Relaxed surfaces of FeMg2Ti3N6 (C2/m)

Miller indices refer to the conventional cell with roughly a = 15.5 Å, b = 3.0 Å, c = 5.2 Å, beta = 109.2°. A slab's termination, or an adsorbate's site, needn't be the most stable one. Unless it was free, the lattice is the bulk crystal's, which may come from another functional.

A (30-1) slab (4 Fe, 8 Mg, 24 N and 12 Ti atoms), relaxed in RPBE:
48
Lattice="3.0431 0 0 0 18.3764 0 0 0 21.2851" pbc="T T F"
N 1.522 1.737 7.331
Mg 0 12.303 7.323
N 1.522 13.917 7.339
Mg 0 0.099 7.359
N 1.522 7.749 7.37
N 1.522 10.638 7.436
N 1.522 4.607 7.477
Ti 0 9.111 7.541
N 1.522 16.792 7.483
Ti 0 3.092 7.551
Fe 0 6.145 7.576
Ti 0 15.268 7.585
N 0 3.172 9.519
N 0 9.272 9.472
Ti 1.522 10.835 9.45
N 0 15.408 9.505
Ti 1.522 16.968 9.484
Mg 1.522 1.561 9.598
Ti 1.522 4.681 9.569
Mg 1.522 7.679 9.617
N 0 12.207 9.558
Fe 1.522 13.716 9.596
N 0 18.331 9.61
N 0 6.093 9.655
N 1.522 10.811 11.629
Fe 0 3.187 11.688
N 1.522 4.697 11.726
Mg 0 9.225 11.667
Ti 0 12.222 11.715
Mg 0 15.343 11.686
N 1.522 16.95 11.674
N 1.522 1.496 11.779
Ti 0 6.069 11.834
N 1.522 7.632 11.812
N 1.522 13.731 11.765
Ti 0 18.313 11.8
Ti 1.522 1.636 13.699
Ti 1.522 7.794 13.743
Fe 1.522 10.759 13.707
Ti 1.522 13.812 13.732
N 0 0.112 13.801
N 0 6.265 13.848
N 0 12.298 13.807
N 0 2.987 13.945
N 0 9.155 13.914
Mg 1.522 16.805 13.925
Mg 1.522 4.601 13.961
N 0 15.167 13.952

A (30-1) slab with H added as an adsorbate (8 Fe, 1 H, 16 Mg, 48 N and 24 Ti atoms, net moment 0.1 μB), relaxed in RPBE with the first 48 atoms held:
97
Lattice="6.0861 0 0 0 18.3764 0 0 0 21.2851" pbc="T T F"
Mg 0 0.099 6.109
Mg 3.043 0.099 6.109
N 1.522 1.737 6.081
N 4.565 1.737 6.081
N 1.522 7.749 6.12
N 4.565 7.749 6.12
Mg 0 12.303 6.073
Mg 3.043 12.303 6.073
N 1.522 13.917 6.089
N 4.565 13.917 6.089
N 1.522 4.607 6.227
N 4.565 4.607 6.227
N 1.522 10.638 6.186
N 4.565 10.638 6.186
N 1.522 16.792 6.233
N 4.565 16.792 6.233
Ti 0 3.092 6.301
Ti 3.043 3.092 6.301
Fe 0 6.145 6.326
Fe 3.043 6.145 6.326
Ti 0 9.111 6.291
Ti 3.043 9.111 6.291
Ti 0 15.268 6.335
Ti 3.043 15.268 6.335
N 0 9.272 8.222
N 3.043 9.272 8.222
Ti 1.522 10.835 8.2
Ti 4.565 10.835 8.2
Ti 1.522 16.968 8.234
Ti 4.565 16.968 8.234
Mg 1.522 1.561 8.348
Mg 4.565 1.561 8.348
N 0 3.172 8.269
N 3.043 3.172 8.269
Ti 1.522 4.681 8.319
Ti 4.565 4.681 8.319
N 0 12.207 8.308
N 3.043 12.207 8.308
Fe 1.522 13.716 8.346
Fe 4.565 13.716 8.346
N 0 15.408 8.255
N 3.043 15.408 8.255
N 0 6.093 8.405
N 3.043 6.093 8.405
Mg 1.522 7.679 8.367
Mg 4.565 7.679 8.367
N 0 18.331 8.36
N 3.043 18.331 8.36
Fe 0 3.21 10.426
Fe 3.043 3.178 10.434
Mg 3.043 9.222 10.407
N 1.523 10.805 10.379
N 4.563 10.805 10.379
Ti 3.043 12.246 10.43
Mg 0 15.346 10.435
Mg 3.043 15.35 10.436
N 1.52 16.952 10.421
N 4.566 16.952 10.421
N 1.522 1.494 10.526
N 4.564 1.494 10.526
N 1.532 4.695 10.48
N 4.554 4.695 10.48
Ti 3.043 6.027 10.491
Mg 0 9.253 10.451
Ti 0 12.225 10.495
N 1.52 13.736 10.511
N 4.566 13.736 10.511
Ti 0 18.315 10.543
Ti 3.043 18.315 10.544
Ti 0 6.051 10.573
N 1.51 7.643 10.581
N 4.576 7.643 10.581
Ti 1.52 1.629 12.444
Ti 4.566 1.629 12.444
Fe 1.708 10.828 12.409
Fe 4.378 10.828 12.409
N 0 0.115 12.549
N 3.043 0.117 12.547
Ti 1.584 7.697 12.486
Ti 4.502 7.697 12.486
N 0 12.294 12.53
Ti 1.524 13.821 12.483
Ti 4.562 13.821 12.483
N 0 6.239 12.589
N 3.043 6.265 12.644
N 3.043 12.358 12.602
N 0 2.984 12.697
N 3.043 2.986 12.698
Mg 1.521 4.574 12.711
Mg 4.565 4.574 12.711
N 3.043 9.135 12.668
N 0 15.177 12.708
N 3.043 15.193 12.693
Mg 1.522 16.809 12.673
Mg 4.564 16.809 12.673
N 0 9.105 12.855
H 0 9.478 13.814

A (30-1) slab (8 Fe, 16 Mg, 48 N and 24 Ti atoms), relaxed in RPBE with the first 48 atoms held:
96
Lattice="6.0861 0 0 0 18.3764 0 0 0 21.2851" pbc="T T F"
Mg 0 0.099 6.109
Mg 3.043 0.099 6.109
N 1.522 1.737 6.081
N 4.565 1.737 6.081
N 1.522 7.749 6.12
N 4.565 7.749 6.12
Mg 0 12.303 6.073
Mg 3.043 12.303 6.073
N 1.522 13.917 6.089
N 4.565 13.917 6.089
N 1.522 4.607 6.227
N 4.565 4.607 6.227
N 1.522 10.638 6.186
N 4.565 10.638 6.186
N 1.522 16.792 6.233
N 4.565 16.792 6.233
Ti 0 3.092 6.301
Ti 3.043 3.092 6.301
Fe 0 6.145 6.326
Fe 3.043 6.145 6.326
Ti 0 9.111 6.291
Ti 3.043 9.111 6.291
Ti 0 15.268 6.335
Ti 3.043 15.268 6.335
N 0 9.272 8.222
N 3.043 9.272 8.222
Ti 1.522 10.835 8.2
Ti 4.565 10.835 8.2
Ti 1.522 16.968 8.234
Ti 4.565 16.968 8.234
Mg 1.522 1.561 8.348
Mg 4.565 1.561 8.348
N 0 3.172 8.269
N 3.043 3.172 8.269
Ti 1.522 4.681 8.319
Ti 4.565 4.681 8.319
N 0 12.207 8.308
N 3.043 12.207 8.308
Fe 1.522 13.716 8.346
Fe 4.565 13.716 8.346
N 0 15.408 8.255
N 3.043 15.408 8.255
N 0 6.093 8.405
N 3.043 6.093 8.405
Mg 1.522 7.679 8.367
Mg 4.565 7.679 8.367
N 0 18.331 8.36
N 3.043 18.331 8.36
Fe 0 3.184 10.436
Fe 3.043 3.184 10.435
Mg 0 9.225 10.417
Mg 3.043 9.225 10.417
N 1.521 10.811 10.379
N 4.565 10.811 10.379
Mg 0 15.344 10.437
Mg 3.043 15.344 10.437
N 1.522 16.951 10.424
N 4.565 16.951 10.424
N 1.521 1.498 10.528
N 4.565 1.498 10.528
N 1.521 4.697 10.475
N 4.565 4.697 10.475
Ti 0 12.224 10.465
Ti 3.043 12.224 10.466
N 1.522 13.732 10.514
N 4.565 13.732 10.514
Ti 0 6.069 10.586
Ti 3.043 6.071 10.586
N 1.522 7.632 10.562
N 4.565 7.632 10.562
Ti 0 18.313 10.551
Ti 3.043 18.314 10.551
Ti 1.522 1.638 12.449
Ti 4.564 1.638 12.449
Ti 1.522 7.796 12.494
Ti 4.564 7.796 12.494
Fe 1.521 10.759 12.455
Fe 4.566 10.759 12.455
Ti 1.522 13.812 12.482
Ti 4.565 13.812 12.482
N 0 0.112 12.55
N 3.043 0.112 12.55
N 0 6.264 12.598
N 3.043 6.264 12.598
N 0 12.299 12.556
N 3.043 12.3 12.555
N 0 2.986 12.697
N 3.043 2.987 12.696
Mg 1.522 4.601 12.71
Mg 4.564 4.601 12.71
N 0 9.153 12.665
N 3.043 9.152 12.665
N 0 15.169 12.702
N 3.043 15.169 12.702
Mg 1.522 16.805 12.675
Mg 4.565 16.805 12.675

A (30-1) slab with OH added as an adsorbate (8 Fe, 1 H, 16 Mg, 48 N, 1 O and 24 Ti atoms, net moment 0.3 μB), relaxed in RPBE with the first 48 atoms held:
98
Lattice="6.0861 0 0 0 18.3764 0 0 0 21.2851" pbc="T T F"
Mg 0 0.099 6.109
Mg 3.043 0.099 6.109
N 1.522 1.737 6.081
N 4.565 1.737 6.081
N 1.522 7.749 6.12
N 4.565 7.749 6.12
Mg 0 12.303 6.073
Mg 3.043 12.303 6.073
N 1.522 13.917 6.089
N 4.565 13.917 6.089
N 1.522 4.607 6.227
N 4.565 4.607 6.227
N 1.522 10.638 6.186
N 4.565 10.638 6.186
N 1.522 16.792 6.233
N 4.565 16.792 6.233
Ti 0 3.092 6.301
Ti 3.043 3.092 6.301
Fe 0 6.145 6.326
Fe 3.043 6.145 6.326
Ti 0 9.111 6.291
Ti 3.043 9.111 6.291
Ti 0 15.268 6.335
Ti 3.043 15.268 6.335
N 0 9.272 8.222
N 3.043 9.272 8.222
Ti 1.522 10.835 8.2
Ti 4.565 10.835 8.2
Ti 1.522 16.968 8.234
Ti 4.565 16.968 8.234
Mg 1.522 1.561 8.348
Mg 4.565 1.561 8.348
N 0 3.172 8.269
N 3.043 3.172 8.269
Ti 1.522 4.681 8.319
Ti 4.565 4.681 8.319
N 0 12.207 8.308
N 3.043 12.207 8.308
Fe 1.522 13.716 8.346
Fe 4.565 13.716 8.346
N 0 15.408 8.255
N 3.043 15.408 8.255
N 0 6.093 8.405
N 3.043 6.093 8.405
Mg 1.522 7.679 8.367
Mg 4.565 7.679 8.367
N 0 18.331 8.36
N 3.043 18.331 8.36
N 4.57 4.696 10.439
Mg 3.039 9.219 10.416
Mg 6.082 9.22 10.415
N 1.527 10.809 10.38
N 4.571 10.807 10.38
Mg 3.029 15.354 10.435
Mg 6.064 15.381 10.437
N 4.537 16.934 10.403
N 1.516 16.953 10.436
N 1.485 1.475 10.501
N 4.525 1.497 10.543
N 1.52 4.695 10.485
Ti 0.023 12.228 10.469
Ti 3.067 12.221 10.471
N 1.497 13.73 10.513
N 4.542 13.725 10.516
Ti 3.084 18.306 10.545
Ti 0.115 0.047 10.565
Fe 0.099 3.098 10.552
Fe 2.857 3.062 10.559
Ti 0.013 6.054 10.578
Ti 3.059 6.052 10.575
N 1.503 7.631 10.557
N 4.545 7.625 10.561
Ti 4.449 1.587 12.458
Ti 1.473 7.787 12.486
Ti 4.516 7.771 12.487
Fe 1.6 10.745 12.459
Fe 4.645 10.738 12.46
Ti 1.43 13.822 12.487
Ti 4.473 13.814 12.489
N 0.018 0.092 12.577
N 3.115 0.085 12.558
N 3.043 2.997 12.638
N 0.019 6.259 12.591
N 3.066 6.257 12.59
N 0.055 12.284 12.553
N 3.099 12.279 12.552
N 0.002 2.988 12.684
Mg 1.537 4.603 12.734
Mg 4.577 4.581 12.679
N 3.039 9.148 12.663
N 6.083 9.151 12.661
N 0.026 15.167 12.702
N 3.067 15.158 12.707
Mg 1.562 16.812 12.69
Mg 4.605 16.815 12.654
Ti 1.391 1.573 12.925
O 1.535 1.442 14.804
H 0.75 1.441 15.371

A (30-1) slab (8 Fe, 16 Mg, 48 N and 24 Ti atoms), relaxed in RPBE with the first 48 atoms held:
96
Lattice="6.0861 0 0 0 18.3764 0 0 0 21.2851" pbc="T T F"
Mg 0 0.099 6.109
Mg 3.043 0.099 6.109
N 1.522 1.737 6.081
N 4.565 1.737 6.081
N 1.522 7.749 6.12
N 4.565 7.749 6.12
Mg 0 12.303 6.073
Mg 3.043 12.303 6.073
N 1.522 13.917 6.089
N 4.565 13.917 6.089
N 1.522 4.607 6.227
N 4.565 4.607 6.227
N 1.522 10.638 6.186
N 4.565 10.638 6.186
N 1.522 16.792 6.233
N 4.565 16.792 6.233
Ti 0 3.092 6.301
Ti 3.043 3.092 6.301
Fe 0 6.145 6.326
Fe 3.043 6.145 6.326
Ti 0 9.111 6.291
Ti 3.043 9.111 6.291
Ti 0 15.268 6.335
Ti 3.043 15.268 6.335
N 0 9.272 8.222
N 3.043 9.272 8.222
Ti 1.522 10.835 8.2
Ti 4.565 10.835 8.2
Ti 1.522 16.968 8.234
Ti 4.565 16.968 8.234
Mg 1.522 1.561 8.348
Mg 4.565 1.561 8.348
N 0 3.172 8.269
N 3.043 3.172 8.269
Ti 1.522 4.681 8.319
Ti 4.565 4.681 8.319
N 0 12.207 8.308
N 3.043 12.207 8.308
Fe 1.522 13.716 8.346
Fe 4.565 13.716 8.346
N 0 15.408 8.255
N 3.043 15.408 8.255
N 0 6.093 8.405
N 3.043 6.093 8.405
Mg 1.522 7.679 8.367
Mg 4.565 7.679 8.367
N 0 18.331 8.36
N 3.043 18.331 8.36
Fe 3.036 3.186 10.434
Fe 6.077 3.187 10.434
Mg 3.041 9.225 10.416
Mg 6.084 9.224 10.416
N 1.527 10.81 10.378
N 4.571 10.81 10.379
Mg 3.031 15.342 10.438
Mg 6.074 15.343 10.438
N 1.519 16.95 10.423
N 4.562 16.951 10.424
N 1.486 1.5 10.529
N 4.529 1.501 10.529
N 1.522 4.696 10.473
N 4.564 4.697 10.475
Ti 0.02 12.224 10.463
Ti 3.063 12.225 10.463
N 1.501 13.732 10.515
N 4.544 13.732 10.515
Ti 0.037 18.315 10.548
Ti 3.08 18.314 10.548
Ti 0.006 6.069 10.584
Ti 3.049 6.07 10.584
N 1.506 7.632 10.561
N 4.549 7.631 10.561
Ti 1.462 1.638 12.452
Ti 4.505 1.639 12.452
Ti 1.478 7.794 12.494
Ti 4.521 7.794 12.494
Fe 1.604 10.757 12.454
Fe 4.647 10.754 12.454
Ti 1.432 13.811 12.489
Ti 4.475 13.811 12.489
N 0.037 0.112 12.551
N 3.08 0.112 12.551
N 0.016 6.263 12.598
N 3.058 6.264 12.598
N 0.05 12.295 12.56
N 3.093 12.295 12.56
N 0.004 2.991 12.698
N 3.047 2.991 12.698
Mg 1.533 4.602 12.71
Mg 4.576 4.603 12.712
N 3.036 9.152 12.666
N 6.079 9.152 12.665
N 0.032 15.178 12.705
N 3.075 15.178 12.705
Mg 1.556 16.808 12.676
Mg 4.598 16.808 12.675
